Relaxed structures: amorphous SiO2/HfO2 with an oxide layer of 50% Ba and 50% Ti

Each slab has the added oxide between SiO2 below and HfO2 above. Learned potentials melted, quenched and relaxed it. DFT then relaxed only its middle, for up to 12 steps.

A slab (Ba4Hf24O108Si24Ti4), relaxed in r2SCAN:
164
Lattice="10.5 0 0 0 10.5 0 0 0 29" pbc="T T F"
O 1.267 0.123 5.086
O 0.49 7.967 5.191
O 6.557 0.323 5.281
O 2.345 2.781 5.258
O 9.202 10.196 5.327
O 3.813 0.568 5.398
O 9.549 5.747 5.579
Si 2.338 1.19 5.716
O 1.743 5.409 5.744
O 5.148 8.707 5.687
Si 0.176 9.542 5.659
O 7.135 4.186 5.904
Si 5.132 10.328 5.944
O 4.388 4.452 5.971
Si 0.481 6.482 5.977
O 7.004 6.656 6
Si 2.765 4.144 6.114
Si 7.849 10.387 6.212
Si 8.097 5.47 6.28
Si 6.256 7.944 6.619
Si 5.749 4.013 6.795
O 7.51 8.94 6.883
O 1.971 1.234 7.299
O 5.652 2.505 7.349
O 0.181 9.492 7.273
O 7.8 0.941 7.473
O 5.297 0.058 7.569
O 0.517 6.892 7.551
O 2.685 3.723 7.684
O 8.501 5.274 7.855
O 5.387 7.601 7.949
Si 6.307 1.23 8.121
O 5.978 4.854 8.185
Si 0.326 8.301 8.341
Si 2.272 2.344 8.429
Si 7.343 5.219 8.976
O 1.667 8.683 9.205
O 3.553 1.947 9.383
O 1.033 2.322 9.43
O 9.613 8.106 9.37
Si 5.661 7.439 9.517
O 6.457 1.3 9.74
O 7.069 6.639 9.697
O 7.725 4.177 10.145
O 4.413 6.677 10.164
O 5.894 8.796 10.383
Si 1.856 9.123 10.752
Si 3.146 1.582 10.905
O 2.53 0.064 10.999
Si 9.633 8.256 10.982
Si 6.111 1.393 11.338
O 8.383 9.187 11.325
Ba 10.129 1.801 11.424
O 0.363 9.242 11.386
Si 3.562 6.635 11.533
O 2.56 7.909 11.539
O 4.571 1.569 11.648
O 2.967 5.159 11.6
Si 7.348 4.172 11.73
O 9.666 6.822 11.689
Si 6.836 9.04 11.685
O 2.258 2.6 11.807
O 0.547 4.526 11.89
O 7.011 2.594 11.986
O 6.214 5.243 12.106
O 6.458 0.035 12.179
Si 2.05 4.109 12.421
O 8.633 4.557 12.599
Si 9.966 5.51 12.613
O 6.721 7.869 12.796
O 4.408 6.891 12.887
Si 5.943 6.46 13.175
O 10.31 2.625 13.978
O 2.199 4.153 14.011
O 4.681 2.729 14.138
O 10.421 5.877 14.084
O 10.154 10.322 14.295
O 2.351 1.144 14.413
O 6.24 5.975 14.658
Ba 4.708 10.115 14.699
Ti 0.607 1.388 14.989
Ti 3.313 2.723 15.145
O 7.218 0.052 15.17
Hf 0.219 4.297 15.431
Ti 8.888 10.079 15.571
O 4.158 7.687 15.714
Ba 6.755 2.801 15.823
O 1.299 2.728 16.115
Ti 5.015 6.202 16.103
O 8.975 4.079 16.265
O 4.09 4.614 16.26
Ba 1.582 7.63 16.285
O 4.199 1.523 16.391
O 9.614 1.013 16.516
O 9.469 8.579 16.522
O 0.459 5.408 17.056
O 5.785 6.025 17.768
O 2.696 10.21 18.051
O 7.934 2.935 18.234
O 2.975 6.325 18.197
O 7.833 10.001 18.235
Hf 3.83 1.392 18.348
O 5.324 2.986 18.331
Hf 9.396 4.638 18.254
O 2.773 3.142 18.353
O 8.464 6.504 18.38
Hf 9.094 1.227 18.509
Hf 4.18 4.71 18.5
Hf 9.246 8.421 18.498
O 10.409 2.693 18.835
O 0.675 7.951 18.85
O 10.293 10.265 19.236
O 5.31 0.776 19.563
O 5.696 8.142 19.626
O 0.401 5.015 19.701
Hf 6.789 6.481 19.68
Hf 1.709 9.847 19.699
Hf 6.709 3.078 19.82
Hf 1.811 6.521 19.755
Hf 1.495 3.236 19.862
Hf 6.612 9.838 19.87
O 5.562 4.866 20.033
O 2.495 1.272 20.194
O 8.094 4.639 20.183
O 7.951 1.285 20.283
O 2.91 4.757 20.308
O 8.18 8.259 20.294
O 2.75 8.257 20.366
O 1.636 2.995 21.934
O 6.882 3.001 21.939
O 1.627 6.499 21.938
O 6.879 6.495 21.924
O 1.629 9.99 21.94
O 6.882 9.991 21.933
O 4.16 2.993 22.133
O 9.409 2.998 22.128
O 4.153 6.495 22.126
O 9.406 6.498 22.137
O 4.157 9.993 22.127
O 9.408 9.999 22.14
Hf 3.045 1.244 22.419
Hf 8.296 1.248 22.423
Hf 3.043 4.744 22.417
Hf 8.292 4.748 22.418
Hf 3.039 8.245 22.421
Hf 8.294 8.247 22.418
Hf 0.379 2.997 23.517
Hf 5.628 2.995 23.522
Hf 0.377 6.496 23.525
Hf 5.63 6.494 23.509
Hf 0.38 9.996 23.527
Hf 5.628 9.992 23.515
O 1.673 1.246 23.89
O 4.482 1.243 23.946
O 6.921 1.244 23.891
O 1.672 4.748 23.89
O 4.481 4.746 23.943
O 9.731 4.745 23.947
O 6.922 4.751 23.89
O 1.671 8.247 23.899
O 4.481 8.244 23.942
O 6.921 8.241 23.886
O 9.733 1.253 23.951
O 9.73 8.247 23.952

A slab (Ba4Hf24O108Si24Ti4), relaxed in r2SCAN:
164
Lattice="10.5 0 0 0 10.5 0 0 0 30" pbc="T T F"
O 7.506 3.908 5.442
O 5.923 6.235 5.632
O 10.264 2.8 5.72
Si 8.931 3.667 6.229
Si 6.281 4.722 6.204
O 4.933 3.802 6.276
O 3.517 6.931 6.261
O 5.306 8.948 6.274
O 1.143 0.468 6.35
O 2.437 2.69 6.356
O 9.44 5.187 6.538
Si 5.055 7.336 6.498
O 4.754 1.205 6.568
Si 0.943 2.064 6.635
O 1.452 8.335 6.756
Si 3.985 2.627 6.905
O 1.377 5.684 7.081
Si 4.836 10.209 7.233
Si 2.263 7.018 7.264
Si 1.723 9.815 7.335
O 8.547 2.899 7.611
O 6.855 5.044 7.693
O 3.308 9.922 7.66
Si 10.419 5.594 7.76
O 5.298 7.05 8.085
O 0.447 2.175 8.205
O 3.798 2.827 8.509
O 10.167 6.987 8.536
O 5.816 10.239 8.538
Si 6.586 6.3 8.677
O 7.691 7.498 8.742
Si 9.658 3 8.79
O 2.628 7.058 8.845
O 1.031 9.946 8.757
O 10.247 4.505 8.942
Si 9.032 7.343 9.61
O 5.892 2.141 9.834
Si 6.083 0.528 9.936
Si 4.458 2.912 9.976
O 6.508 5.65 10.128
O 9.372 8.836 10.061
O 7.627 0.258 10.291
O 9.28 2.488 10.263
Si 1.115 9.725 10.332
Si 2.59 7.26 10.458
O 4.406 4.353 10.672
O 1.262 8.176 10.77
O 8.796 6.477 10.934
O 10.321 0.211 10.98
O 3.561 2.055 10.987
Si 8.743 9.915 11.026
O 2.418 10.357 10.965
O 3.943 7.936 11.078
O 5.109 10.492 11.137
O 2.374 5.844 11.209
Si 10.124 1.854 11.486
Si 7.283 6.075 11.523
Si 3.676 0.582 11.648
O 1.009 2.513 11.775
Si 3.609 5.039 11.918
O 6.503 7.501 11.899
Si 4.952 7.614 12.369
O 8.402 9.618 12.537
O 7.361 4.975 12.616
O 9.208 1.565 12.765
O 4.495 6.094 12.756
O 3.093 4.035 13.057
O 3.372 0.873 13.201
Ti 2.222 2.418 13.211
O 4.771 8.624 13.619
Si 8.991 0.136 13.705
O 10.448 10.007 14.061
Ba 8.578 3.937 14.487
O 1.295 2.596 14.595
O 8.101 0.644 14.882
O 2.602 8.024 14.851
Ti 0.835 8.618 15.102
Si 4.177 8.377 15.182
O 0.027 7.052 15.337
Ba 2.553 5.262 15.627
O 4.971 7.013 15.685
Ba 5.628 1.462 16.127
O 8.014 5.909 16.115
O 4.307 9.489 16.32
Ba 10.248 1.329 16.409
O 7.666 3.023 16.592
O 4.1 3.636 16.611
O 0.187 4.624 16.618
O 0.735 9.41 16.623
O 7.486 8.408 16.745
Ti 9.671 6.149 16.827
Ti 6.489 6.916 16.795
O 6.305 5.45 18.142
O 9.821 7.522 18.129
O 2.141 2.598 18.352
O 9.516 2.582 18.436
Hf 7.609 3.695 18.432
O 2.32 5.159 18.436
O 2.421 7.877 18.35
O 5.725 7.854 18.359
O 5.899 10.48 18.42
O 5.761 2.751 18.514
O 9.242 5.132 18.533
O 9.331 10.264 18.477
O 2.358 10.387 18.52
Hf 3.898 3.714 18.55
Hf 7.526 9.216 18.637
Hf 0.717 9.046 18.742
Hf 4.057 9.137 18.689
Hf 0.586 3.875 18.81
Hf 2.436 6.536 19.948
O 7.714 7.692 19.936
Hf 9.35 1.226 20.017
Hf 2.284 1.259 20.004
Hf 5.827 1.314 20.014
Hf 5.902 6.432 19.952
Hf 9.376 6.495 20.022
O 7.635 2.366 20.073
O 3.991 2.341 20.155
O 4.241 5.114 20.239
O 0.659 7.646 20.246
O 4.131 7.67 20.195
O 0.587 2.406 20.329
O 0.595 5.119 20.415
O 0.585 10.339 20.409
O 4.16 10.328 20.394
O 7.58 10.374 20.438
O 7.571 5.167 20.458
O 2.366 1 22.101
O 5.867 1.004 22.101
O 9.367 0.999 22.102
O 2.365 6.247 22.085
O 9.369 6.248 22.088
O 5.862 6.251 22.084
O 2.366 3.718 22.285
O 5.868 3.723 22.288
O 9.37 3.718 22.283
O 2.365 8.973 22.292
O 5.867 8.976 22.295
O 9.365 8.972 22.292
Hf 0.618 4.835 22.567
Hf 4.116 4.834 22.566
Hf 7.62 4.834 22.564
Hf 0.616 10.087 22.583
Hf 4.116 10.087 22.583
Hf 7.617 10.088 22.585
Hf 2.367 2.25 23.683
Hf 5.868 2.252 23.682
Hf 9.369 2.252 23.682
Hf 2.365 7.493 23.674
Hf 5.865 7.494 23.674
Hf 9.366 7.496 23.675
O 0.619 6.198 24.043
O 4.114 6.197 24.042
O 7.614 6.2 24.038
O 0.62 0.953 24.059
O 4.117 0.952 24.058
O 7.617 0.955 24.06
O 0.616 3.397 24.101
O 4.115 3.395 24.099
O 7.62 3.397 24.097
O 0.614 8.64 24.105
O 4.114 8.638 24.103
O 7.617 8.64 24.107

A slab (Ba4Hf24O108Si24Ti4), relaxed in r2SCAN:
164
Lattice="10.5 0 0 0 10.5 0 0 0 29" pbc="T T F"
O 0.204 5.249 5.066
O 2.096 7.242 5.199
O 9.776 2.42 5.321
O 10 7.893 5.422
O 7.37 8.236 5.404
O 7.091 1.838 5.466
O 4.869 7.239 5.535
O 8.949 10.359 5.53
Si 0.604 6.722 5.687
Si 10.411 3.842 5.903
Si 8.625 1.405 5.953
Si 3.409 7.758 6.044
Si 8.78 8.806 6.003
O 4.255 3.054 6.071
O 3.461 9.398 6.068
Si 6.324 7.329 6.257
Si 5.748 2.313 6.354
O 7.015 5.874 6.446
O 1.421 3.504 6.486
O 9.135 4.276 6.816
O 5.224 0.851 6.875
Si 2.862 2.906 6.993
Si 3.783 0.12 7.1
O 2.651 1.291 7.062
O 6.499 3.457 7.226
Si 7.624 4.631 7.27
O 0.657 6.54 7.304
O 3.221 7.095 7.522
O 8.755 1.414 7.596
O 6.136 8.044 7.72
O 8.639 8.682 7.651
Si 1.826 6.92 8.345
O 3.176 3.6 8.451
Si 7.291 8.768 8.611
O 3.758 9.966 8.561
O 7.843 4.937 8.834
O 7.026 10.352 8.858
O 1.586 8.353 9.035
Si 8.284 0.894 9.06
O 5.056 5.346 9.333
O 2.217 5.761 9.428
Si 3.507 4.747 9.531
Si 2.544 9.595 9.601
O 1.553 0.376 9.776
O 9.47 0.2 9.891
O 7.948 2.264 9.853
Si 6.544 4.921 9.909
O 7.492 8.104 10.049
Si 0.296 0.199 10.828
O 6.03 3.542 10.78
O 3.455 4.028 10.985
O 3.121 9.177 11.024
O 7.22 5.805 11.061
Si 7.222 2.27 11.342
Ba 10.154 4.333 11.484
Si 7.135 7.396 11.457
O 0.448 9.345 11.637
O 6.562 0.903 11.661
O 0.329 1.531 11.823
Si 4.729 3.827 11.981
O 5.645 7.723 11.971
O 3.18 6.768 12.166
Ti 1.887 8.166 12.236
O 8.074 3.155 12.35
O 0.483 6.754 12.535
O 8.204 7.592 12.626
O 5.179 5.219 12.661
Ba 4.521 0.073 12.86
Si 4.609 6.769 12.89
O 4.823 2.682 13.019
Si 0.571 1.716 13.461
Ti 9.617 6.979 13.633
O 0.46 3.36 13.697
O 2.343 8.889 13.689
O 2.063 1.359 13.957
O 9.273 5.315 14.231
O 9.921 0.994 14.32
O 4.738 7.137 14.42
Ba 6.92 4.028 14.511
O 9.896 7.884 15.188
Ti 10.476 4.13 15.372
O 4.02 0.534 15.55
Ti 2.258 1.238 15.894
O 9.057 3.098 15.918
O 6.433 10.296 15.851
Ba 3.154 8.277 15.974
O 0.939 5.574 16.121
O 1.12 10.481 16.188
Si 5.375 0.926 16.322
Hf 9.725 1.132 16.311
O 5.915 2.447 16.334
O 1.04 2.676 16.263
Si 9.266 8.157 16.615
O 8.921 9.731 16.718
O 7.793 7.575 17.109
Hf 6.969 9.629 17.695
O 2.898 1.583 17.751
O 10.292 7.702 17.815
O 7.926 1.176 17.871
O 5.343 0.58 17.959
O 5.337 4.612 18.093
O 7.782 4.58 18.068
Hf 1.168 6.038 18.071
O 5.522 8.086 18.121
O 0.011 1.247 18.208
O 10.468 4.331 18.204
Hf 6.716 2.87 18.276
O 2.502 4.554 18.465
Hf 6.563 6.263 18.458
O 2.765 7.187 18.466
Hf 1.398 2.765 18.562
O 8.113 9.542 19.389
O 2.879 9.762 19.432
Hf 3.94 0.882 19.547
Hf 9.204 0.947 19.644
Hf 4.077 4.314 19.651
Hf 9.164 4.492 19.666
Hf 9.482 8.079 19.742
Hf 4.085 8.222 19.651
O 8.082 2.746 19.838
O 8.059 6.442 19.762
O 5.401 2.71 19.899
O 2.854 2.623 20.035
O 0.175 6.265 20.035
O 5.178 6.228 20.077
O 0.084 2.761 20.196
O 5.327 9.81 20.189
O 10.492 9.754 20.185
O 4.17 0.998 21.777
O 9.421 0.999 21.776
O 4.17 4.498 21.779
O 9.421 4.497 21.773
O 4.17 7.997 21.775
O 9.42 8.003 21.775
O 1.449 1.002 21.97
O 6.699 0.995 21.976
O 1.449 4.501 21.972
O 6.697 4.494 21.972
O 1.448 8.003 21.967
O 6.698 7.999 21.974
Hf 5.583 2.745 22.262
Hf 0.335 2.751 22.258
Hf 5.584 6.247 22.261
Hf 0.334 6.253 22.256
Hf 5.584 9.748 22.261
Hf 0.331 9.752 22.256
Hf 2.918 0.999 23.362
Hf 8.171 0.997 23.364
Hf 2.92 4.5 23.363
Hf 8.171 4.496 23.359
Hf 2.918 8.001 23.359
Hf 8.171 8 23.361
O 4.215 2.748 23.735
O 9.466 2.751 23.732
O 4.217 6.252 23.735
O 9.467 6.252 23.729
O 4.209 9.748 23.729
O 9.462 9.752 23.731
O 7.024 2.748 23.789
O 1.773 2.751 23.787
O 7.026 6.246 23.784
O 1.774 6.252 23.782
O 7.019 9.748 23.794
O 1.768 9.752 23.786

A slab (Ba4Hf24O108Si24Ti4), relaxed in r2SCAN:
164
Lattice="10.5 0 0 0 10.5 0 0 0 29" pbc="T T F"
O 7.592 0.254 5.135
O 5.003 0.852 5.125
O 8.409 8.034 5.14
O 2.281 0.068 5.411
O 10.147 10.115 5.361
O 7.334 5.437 5.512
O 4.732 4.597 5.575
O 6.743 2.852 5.68
Si 8.635 9.6 5.662
Si 6.46 1.243 5.795
O 2.041 4.934 5.848
Si 3.574 0.929 5.923
O 3.147 2.494 5.878
O 9.927 5.965 5.945
Si 8.407 6.592 5.97
Si 6.264 4.363 6.13
Si 3.355 4.049 6.263
Si 0.918 10.482 6.309
Si 0.693 5.272 6.716
O 0.814 1.424 7.032
O 8.428 9.501 7.271
O 3.861 0.274 7.399
O 6.341 0.931 7.387
O 0.218 3.897 7.381
O 7.872 6.981 7.462
O 0.94 9.397 7.513
O 5.873 8.886 7.578
O 6.105 4.55 7.762
O 3.555 4.084 7.889
O 1.153 6.205 7.944
Si 7.405 8.448 7.967
Si 5.293 10.36 8.04
Si 0.314 2.493 8.122
O 9.287 2.164 8.515
Si 4.897 4.13 8.802
Si 0.194 9.407 9.011
O 9.795 8.04 9.096
O 1.397 2.138 9.277
Si 1.509 5.957 9.533
O 5.325 2.79 9.64
O 7.38 8.631 9.597
O 5.335 10.337 9.647
O 9.707 0.064 9.665
O 2.826 6.81 9.774
O 4.85 5.287 9.908
Si 9.146 1.559 9.998
O 1.633 4.433 10.091
O 1.231 9.319 10.28
O 5.031 7.884 10.44
Si 6.056 9.085 10.432
O 7.629 1.59 10.507
Si 9.556 7.246 10.502
Si 1.161 2.99 10.626
O 8.374 6.175 10.649
O 0.421 6.409 10.646
Si 4.165 6.552 10.646
Si 6.346 2.531 10.901
O 10.072 2.595 10.945
O 6.935 3.963 11.374
O 9.72 8.34 11.749
Si 0.576 9.313 11.787
Si 7.579 5.385 11.881
O 6.505 9.678 11.889
O 1.974 2.627 11.96
O 5.56 1.668 12.064
O 3.846 6.257 12.187
O 6.5 6.505 12.323
O 0.183 0.269 12.383
O 4.04 9.829 12.426
Si 5.431 0.158 12.694
O 1.701 8.664 12.764
O 8.598 5.132 13.104
Ti 1.216 1.557 13.262
Si 2.883 9.486 13.521
Ti 5.106 6.196 13.631
O 2.468 0.515 13.949
Ba 0.569 5.37 13.99
Ba 8.024 8.339 14.014
O 6.051 4.735 14.165
O 5.647 0.134 14.281
O 1.03 2.713 14.613
O 5.586 7.631 14.642
O 3.486 5.696 14.736
O 3.224 8.742 14.906
O 10.203 9.229 14.855
Ti 7.821 4.594 15.038
O 9.032 3.267 15.145
O 8.757 6.121 15.592
Ba 4.382 3.334 15.68
Hf 5.203 9.327 15.862
O 1.061 7.18 16.064
Hf 3.052 6.889 16.209
Ti 0.548 9.105 16.312
Hf 10.485 2.587 16.42
O 6.816 3.86 16.431
O 0.94 0.528 16.487
O 7.074 9.578 16.48
O 0.305 4.544 16.765
O 4.6 7.769 17.197
O 4.052 10.281 17.169
Hf 9.872 6.185 17.394
O 3.12 5.394 17.498
O 9.792 8.576 17.618
O 8.969 1.818 17.673
O 3.588 2.2 17.808
Hf 2.208 0.685 18.081
O 8.345 5.255 18.135
O 2.043 8.963 18.056
O 0.969 2.414 18.292
Hf 7.543 3.376 18.265
Hf 7.386 10.306 18.32
O 6.389 1.479 18.459
Hf 4.017 8.937 18.853
O 0.777 6.597 18.971
O 6.005 9.171 19.051
O 5.885 3.874 19.189
Hf 2.439 5.488 19.329
Ba 6.441 6.509 19.319
Hf 4.686 2.272 19.393
O 0.767 0.085 19.501
Hf 10.033 1.732 19.517
Hf 0.078 8.565 19.548
O 8.762 0.092 19.807
O 3.627 0.298 19.757
O 3.552 7.099 19.796
O 8.857 3.347 19.872
O 3.305 3.744 19.93
O 8.939 7.496 19.864
O 1.989 1.921 21.505
O 7.238 1.925 21.516
O 1.987 5.425 21.509
O 7.234 5.427 21.522
O 1.985 8.916 21.505
O 7.232 8.92 21.518
O 4.518 1.92 21.706
O 9.765 1.922 21.71
O 4.517 5.421 21.703
O 9.763 5.422 21.71
O 4.514 8.918 21.711
O 9.761 8.918 21.714
Hf 3.405 0.169 21.988
Hf 8.653 0.17 22
Hf 3.403 3.67 21.988
Hf 8.651 3.671 22.003
Hf 3.4 7.169 21.991
Hf 8.647 7.17 22.004
Hf 0.743 1.918 23.093
Hf 5.988 1.919 23.1
Hf 0.738 5.419 23.096
Hf 5.982 5.42 23.103
Hf 0.741 8.916 23.095
Hf 5.986 8.918 23.103
O 2.036 0.167 23.459
O 4.841 0.171 23.522
O 7.283 0.172 23.471
O 10.096 0.17 23.522
O 2.036 3.666 23.462
O 4.839 3.672 23.519
O 7.282 3.667 23.477
O 10.095 3.672 23.524
O 2.036 7.172 23.469
O 4.839 7.166 23.522
O 7.282 7.174 23.482
O 10.094 7.167 23.526

A slab (Ba4Hf24O108Si24Ti4), relaxed in r2SCAN:
164
Lattice="10.5 0 0 0 10.5 0 0 0 29" pbc="T T F"
O 1.678 7.81 5.006
O 2.26 10.498 5.239
O 1.025 2.388 5.449
O 1.518 5.007 5.504
O 9.948 6.637 5.472
O 4.038 8.484 5.659
O 7.526 5.428 5.777
Si 1.042 6.544 5.788
Si 2.509 8.99 5.764
Si 2.102 1.363 6.114
O 3.497 2.172 6.104
O 5.216 6.1 6.139
O 5.747 3.474 6.179
Si 0.705 3.779 6.224
O 9.637 4.157 6.197
O 5.687 0.768 6.264
Si 9.001 5.64 6.326
Si 6.244 4.941 6.625
Si 4.978 2.168 6.719
Si 4.938 7.596 6.667
O 6.199 8.6 6.939
O 2.074 9.091 7.317
O 1.365 6.654 7.387
Si 6.011 10.142 7.406
O 1.629 1.094 7.663
O 0.963 3.523 7.826
O 8.922 6.267 7.818
O 4.189 7.248 8.035
O 7.383 0.137 8.073
O 9.574 1.588 8.123
O 6.573 4.87 8.232
Si 1.471 7.997 8.312
O 4.911 2.234 8.362
O 4.709 10.22 8.431
Si 0.591 2.062 8.466
O 10.448 8.305 8.739
Si 8.236 1.189 8.941
Si 4.101 8.68 8.976
O 7.564 2.625 9.068
Si 9.22 7.223 9.121
Si 6.895 3.988 9.529
O 2.555 8.383 9.539
O 7.756 7.743 9.702
Si 4.478 2.477 9.9
O 0.984 1.868 10.029
O 3.254 3.587 10.046
O 5.163 8.528 10.134
O 8.659 0.583 10.421
O 9.867 6.413 10.384
O 5.686 3.498 10.475
O 9.945 3.808 10.533
O 7.732 4.907 10.561
O 4.287 1.171 10.719
Si 6.507 7.926 10.768
Si 9.241 5.126 11.167
Si 0.419 2.766 11.261
O 5.846 6.631 11.519
Si 3.045 4.109 11.561
Si 9.494 0.277 11.844
O 3.386 5.656 11.822
O 6.925 9.017 11.85
O 0.13 9.667 11.83
O 1.543 3.659 12.009
Ba 2.785 10.306 12.008
O 10.152 1.767 12.266
O 4.045 3.28 12.548
Si 4.474 6.704 12.525
O 9.203 5.184 12.756
O 3.639 8.019 12.804
Ba 6.617 4.127 12.988
O 8.495 10.468 13.117
Si 7.148 9.568 13.347
Ba 0.698 7.845 13.704
O 5.23 6.096 13.847
O 6.035 0.072 13.96
O 2.761 1.482 14.098
Si 3.636 2.838 14.067
O 7.163 8.29 14.342
O 2.722 4.054 14.596
O 5.116 2.733 14.745
O 1.569 9.764 15.156
Ti 6.116 7.068 15.363
Ba 9.667 4.054 15.497
Hf 5.907 1.088 15.638
Ti 2.132 0.747 15.782
O 7.437 6.035 15.864
O 7.589 2.035 16.029
O 1.032 6.212 15.966
O 4.199 6.524 16.122
Hf 2.735 5.218 16.168
O 0.747 1.934 16.28
O 4.017 0.95 16.353
O 6.071 7.992 16.994
O 2.946 3.565 17.482
O 6.171 0.32 17.729
O 9.412 3.009 17.848
O 9.479 5.66 17.753
O 9.422 8.188 17.787
O 9.406 0.53 17.915
O 2.166 0.748 17.917
O 5.827 2.87 17.915
Hf 7.735 6.91 17.94
O 2.48 8.355 17.867
Ti 0.391 1.733 18.132
Hf 7.698 1.869 18.113
O 5.93 5.781 18.099
O 2.495 5.953 18.073
Hf 0.688 7.119 18.084
Hf 4.313 7.158 18.13
Hf 4.056 1.939 18.187
O 0.825 3.25 19.311
O 7.43 8.616 19.285
O 4.541 8.763 19.321
Hf 9.386 9.621 19.332
Hf 2.403 9.758 19.317
Hf 5.89 4.356 19.437
Hf 9.461 4.448 19.365
Hf 2.471 4.468 19.421
Ti 6.068 9.849 19.372
O 7.681 3.346 19.581
O 0.663 8.578 19.561
O 0.603 0.575 19.794
O 4.139 0.65 19.757
O 7.636 0.598 19.832
O 4.109 3.322 19.771
O 0.641 5.839 19.78
O 7.844 5.894 19.773
O 4.171 5.917 19.858
O 2.428 4.713 21.476
O 5.931 4.713 21.477
O 9.431 4.714 21.479
O 2.43 9.963 21.464
O 5.927 9.965 21.465
O 9.431 9.968 21.463
O 2.429 1.989 21.659
O 5.929 1.989 21.663
O 9.43 1.994 21.66
O 2.43 7.237 21.67
O 5.931 7.237 21.669
O 9.43 7.239 21.659
Hf 0.679 0.874 21.946
Hf 4.178 0.873 21.945
Hf 7.68 0.876 21.945
Hf 0.679 6.122 21.959
Hf 4.18 6.123 21.96
Hf 7.681 6.122 21.961
Hf 9.431 8.71 23.046
Hf 2.43 3.455 23.055
Hf 5.93 3.455 23.057
Hf 9.43 3.455 23.059
Hf 2.43 8.711 23.052
Hf 5.931 8.712 23.051
O 0.681 4.748 23.431
O 4.178 4.748 23.43
O 7.679 4.748 23.433
O 0.678 10.001 23.417
O 4.178 10.002 23.418
O 7.676 10.001 23.414
O 0.679 2.306 23.477
O 4.178 2.306 23.475
O 7.679 2.306 23.479
O 0.675 7.561 23.481
O 4.18 7.561 23.484
O 7.683 7.562 23.481

A slab (Ba4Hf24O108Si24Ti4), relaxed in r2SCAN:
164
Lattice="10.5 0 0 0 10.5 0 0 0 30" pbc="T T F"
O 5.72 2.302 5.539
O 0.426 2.668 5.474
O 3.056 2.138 5.596
O 8.345 2.953 5.626
O 6.562 4.777 6.104
Si 6.883 3.196 6.234
Si 9.728 3.36 6.334
Si 4.426 1.811 6.387
Si 1.737 2.535 6.429
O 4.343 6.039 6.429
O 10.031 4.957 6.459
O 3.531 8.483 6.507
O 1.696 6.511 6.607
O 4.562 0.267 6.763
Si 3.181 6.99 7.009
O 1.871 3.975 7.198
Si 5.746 5.693 7.153
Si 0.891 5.282 7.299
O 1.403 1.349 7.506
O 6.633 6.939 7.641
Si 4.098 9.515 7.63
O 4.299 2.592 7.81
O 6.863 2.815 7.829
O 9.836 2.84 7.888
O 9.449 0.381 8.363
Si 0.095 1.511 8.461
O 5.412 4.876 8.514
O 5.341 8.984 8.519
Si 5.512 3.273 8.629
O 3.284 7.019 8.643
O 7.892 8.933 8.691
O 0.522 5.616 8.838
Si 6.588 8.017 8.845
O 2.936 9.624 8.781
Si 8.559 10.124 9.498
Si 2.751 8.229 9.645
O 1.153 8.041 9.764
O 7.388 0.643 9.963
O 0.397 1.728 10.032
O 5.782 2.733 10.131
Si 0.609 6.548 10.13
O 6.378 7.528 10.36
O 9.64 6.818 10.745
Si 7.083 1.992 10.794
O 9.235 9.455 10.841
O 8.498 2.755 10.872
O 1.723 5.948 11.116
O 3.431 8.388 11.097
Si 10.078 2.551 11.201
O 2.731 3.408 11.212
O 0.136 4.024 11.351
Ba 3.378 1.165 11.72
Si 9.3 8.063 11.716
Si 1.686 4.44 11.756
Si 6.412 8.102 11.873
O 6.377 9.713 12.045
O 6.554 1.684 12.298
O 7.878 7.683 12.441
O 10.39 1.657 12.512
O 5.236 7.566 12.796
Si 3.678 8.17 12.754
O 10.346 8.073 12.932
Si 6.883 0.319 13.132
O 8.454 0.165 13.44
O 1.603 4.583 13.373
O 2.846 6.992 13.443
O 3.546 9.595 13.456
O 5.637 4.896 13.812
Si 9.864 0.897 13.852
O 3.946 2.635 13.992
O 0.394 10.201 14.219
O 6.067 0.316 14.515
Si 0.066 8.63 14.455
Si 4.613 4.072 14.635
Ti 1.983 5.818 14.623
Ba 7.359 6.375 14.923
O 9.733 1.862 15.091
Ti 4.782 1.496 15.176
O 1.249 7.818 15.21
O 3.424 4.95 15.354
O 8.219 4.102 15.46
O 9.396 8.305 15.53
O 0.354 5.481 15.551
O 5.47 3.099 15.799
Hf 10.168 3.606 16.042
Ba 3.253 8.87 16.362
O 3.868 0.892 16.504
O 1.444 2.863 16.692
Ti 0.038 7.229 16.872
Hf 7.16 3.564 17.036
O 6.082 5.332 17.075
O 1.436 0.06 17.21
O 9.102 6.241 17.399
O 1.755 6.625 17.474
O 9.157 3.152 17.65
Ti 2.185 1.537 17.694
Ba 9.356 0.479 17.957
O 6.653 1.893 18.216
O 10.486 8.419 18.337
O 4.056 9.511 18.72
O 3.768 4.337 18.805
O 7.116 9.731 18.809
O 3.715 1.629 19.032
O 7.288 4.316 18.995
Hf 5.507 5.523 18.956
Hf 5.463 0.435 19.121
Hf 2.19 5.649 19.123
O 1.095 1.904 19.238
O 0.267 4.877 19.194
Hf 8.837 5.701 19.311
O 4.057 6.845 19.317
O 6.941 6.833 19.522
O 9.005 1.908 20.268
Hf 0.147 3.155 20.347
Hf 3.589 8.519 20.348
Hf 7.329 2.849 20.424
Hf 3.894 3.053 20.389
O 1.827 7.167 20.376
Hf 0.288 8.53 20.35
Hf 7.453 8.575 20.363
O 9.219 7.21 20.498
O 5.635 1.723 20.701
O 2.11 4.117 20.845
O 5.486 4.365 20.801
O 1.977 9.676 20.846
O 9.122 9.694 20.834
O 8.91 4.369 20.921
O 5.51 9.432 20.85
O 0.278 3.171 22.52
O 3.781 3.171 22.517
O 7.288 3.169 22.52
O 0.278 8.423 22.509
O 3.779 8.424 22.51
O 7.284 8.418 22.512
O 0.278 0.45 22.704
O 3.782 0.45 22.706
O 7.281 0.446 22.701
O 0.276 5.697 22.712
O 3.778 5.696 22.713
O 7.281 5.695 22.712
Hf 2.026 4.582 23.003
Hf 5.529 4.584 23.004
Hf 9.028 4.579 23.007
Hf 2.028 9.835 22.99
Hf 5.53 9.832 22.994
Hf 9.029 9.829 22.99
Hf 0.278 1.914 24.099
Hf 3.781 1.918 24.099
Hf 7.282 1.911 24.099
Hf 0.277 7.17 24.096
Hf 3.776 7.171 24.096
Hf 7.279 7.168 24.099
O 2.029 0.768 24.519
O 5.534 0.768 24.522
O 9.027 0.763 24.52
O 2.031 3.209 24.474
O 5.528 3.21 24.474
O 9.03 3.206 24.482
O 2.026 6.021 24.527
O 5.529 6.024 24.526
O 9.027 6.019 24.529
O 2.026 8.463 24.462
O 5.525 8.464 24.468
O 9.029 8.461 24.468
